Relaxed surfaces of HfMoSb4 (Cm)

Miller indices refer to the conventional cell with roughly a = 10.2 Å, b = 3.6 Å, c = 8.3 Å, beta = 119.6°. A slab's termination, or an adsorbate's site, needn't be the most stable one. Unless it was free, the lattice is the bulk crystal's, which may come from another functional.

A (20-1) slab (3 Hf, 3 Mo and 12 Sb atoms), relaxed in LDA with the first 6 atoms held:
18
Lattice="3.5862 0 0 1.7931 7.271 0 0 0 28.143" pbc="T T F"
Sb 1.793 3.521 12.543
Sb 3.586 6.506 12.835
Hf 3.586 1.404 13.494
Mo 3.586 4.329 14.631
Sb 1.793 6.322 15.238
Sb 1.793 2.357 15.6
Sb 3.586 2.941 7.597
Sb 1.793 5.78 7.607
Hf 1.793 0.763 8.447
Mo 1.793 3.629 9.655
Sb 3.586 5.667 10.101
Sb 3.586 1.63 10.578
Sb 3.586 4.208 17.502
Sb 1.793 7.265 17.954
Hf 1.793 2.159 18.587
Mo 1.793 5.017 19.463
Sb 3.586 6.933 20.375
Sb 3.586 3.286 20.682

A (10-1) slab (4 Hf, 4 Mo and 16 Sb atoms), relaxed in LDA with the first 10 atoms held:
24
Lattice="3.5862 0 0 0 9.4297 0 0 0 29.871" pbc="T T F"
Sb 1.793 2.24 12.168
Mo 0 0.232 12.721
Hf 0 6.581 13.325
Sb 1.793 4.396 13.927
Sb 1.793 8.513 14.594
Sb 0 1.717 15.277
Sb 0 5.526 16.056
Mo 1.793 3.517 16.609
Hf 1.793 0.438 17.213
Sb 0 7.682 17.816
Sb 0 4.739 7.587
Sb 0 8.115 8.179
Mo 1.793 6.282 9.074
Hf 1.793 3.281 9.444
Sb 0 0.983 9.924
Sb 0 5.085 10.859
Sb 1.793 7.876 11.4
Sb 0 2.355 18.499
Sb 1.793 4.939 19.107
Sb 1.793 8.87 20.096
Mo 0 6.701 20.326
Hf 0 3.718 21.093
Sb 1.793 1.618 21.945
Sb 1.793 5.83 22.21

A (20-3) slab (5 Hf, 5 Mo and 20 Sb atoms), relaxed in LDA with the first 12 atoms held:
30
Lattice="3.5862 0 0 -1.7931 13.2968 0 0 0 29.8405" pbc="T T F"
Hf 0 8.567 12.852
Sb 1.793 4.077 13.015
Sb 1.793 0.207 13.384
Sb 1.793 10.785 13.501
Mo 0 2.318 14.132
Sb 1.793 6.654 14.068
Hf 1.793 12.846 15.61
Sb 0 8.357 15.773
Sb 0 4.487 16.142
Sb 1.793 1.768 16.259
Sb 0 10.933 16.825
Mo 1.793 6.598 16.889
Sb 0 7.715 7.093
Sb 0 5.006 7.823
Mo 1.793 6.972 9.037
Hf 1.793 4.326 10.091
Sb 1.793 12.855 10.114
Sb 1.793 9.402 10.46
Sb 0 6.375 11.034
Sb 0 2.223 11.231
Mo 0 11.294 11.451
Hf 1.793 3.817 18.465
Sb 1.793 12.727 18.677
Sb 1.793 8.691 18.827
Sb 0 6.007 18.988
Mo 0 10.686 19.532
Sb 0.001 2.017 19.953
Hf 0 7.992 21.039
Sb 1.794 5.601 21.427
Sb 1.793 10.304 21.588

A (40-1) slab (5 Hf, 5 Mo and 20 Sb atoms), relaxed in LDA with the first 9 atoms held:
30
Lattice="3.5862 0 0 1.7931 14.7349 0 0 0 27.1487" pbc="T T F"
Hf 3.586 13.672 11.35
Sb 3.586 10.865 12.183
Sb 1.793 3.957 12.477
Mo 1.793 1.297 13.42
Sb 1.793 8.084 13.669
Sb 1.793 13.847 13.655
Hf 3.586 5.769 13.839
Sb 3.586 2.962 14.672
Sb 3.586 10.789 14.965
Sb 3.586 5.018 7.327
Sb 1.793 0.463 8.749
Mo 3.586 2.498 8.687
Hf 1.793 6.925 8.836
Sb 3.586 9.258 8.879
Sb 1.793 4.189 9.695
Sb 1.793 11.812 9.839
Mo 1.793 9.125 11.035
Sb 3.586 6.945 11.146
Sb 3.586 1.298 11.197
Mo 3.586 8.125 15.834
Sb 1.793 0.229 16.091
Sb 1.793 5.954 16.117
Hf 1.793 12.645 16.396
Sb 1.793 9.734 17.199
Sb 3.586 3.008 17.524
Mo 3.586 0.384 18.206
Sb 3.586 7.074 18.55
Sb 3.586 13.099 18.729
Hf 1.793 4.84 18.753
Sb 1.793 1.95 19.725
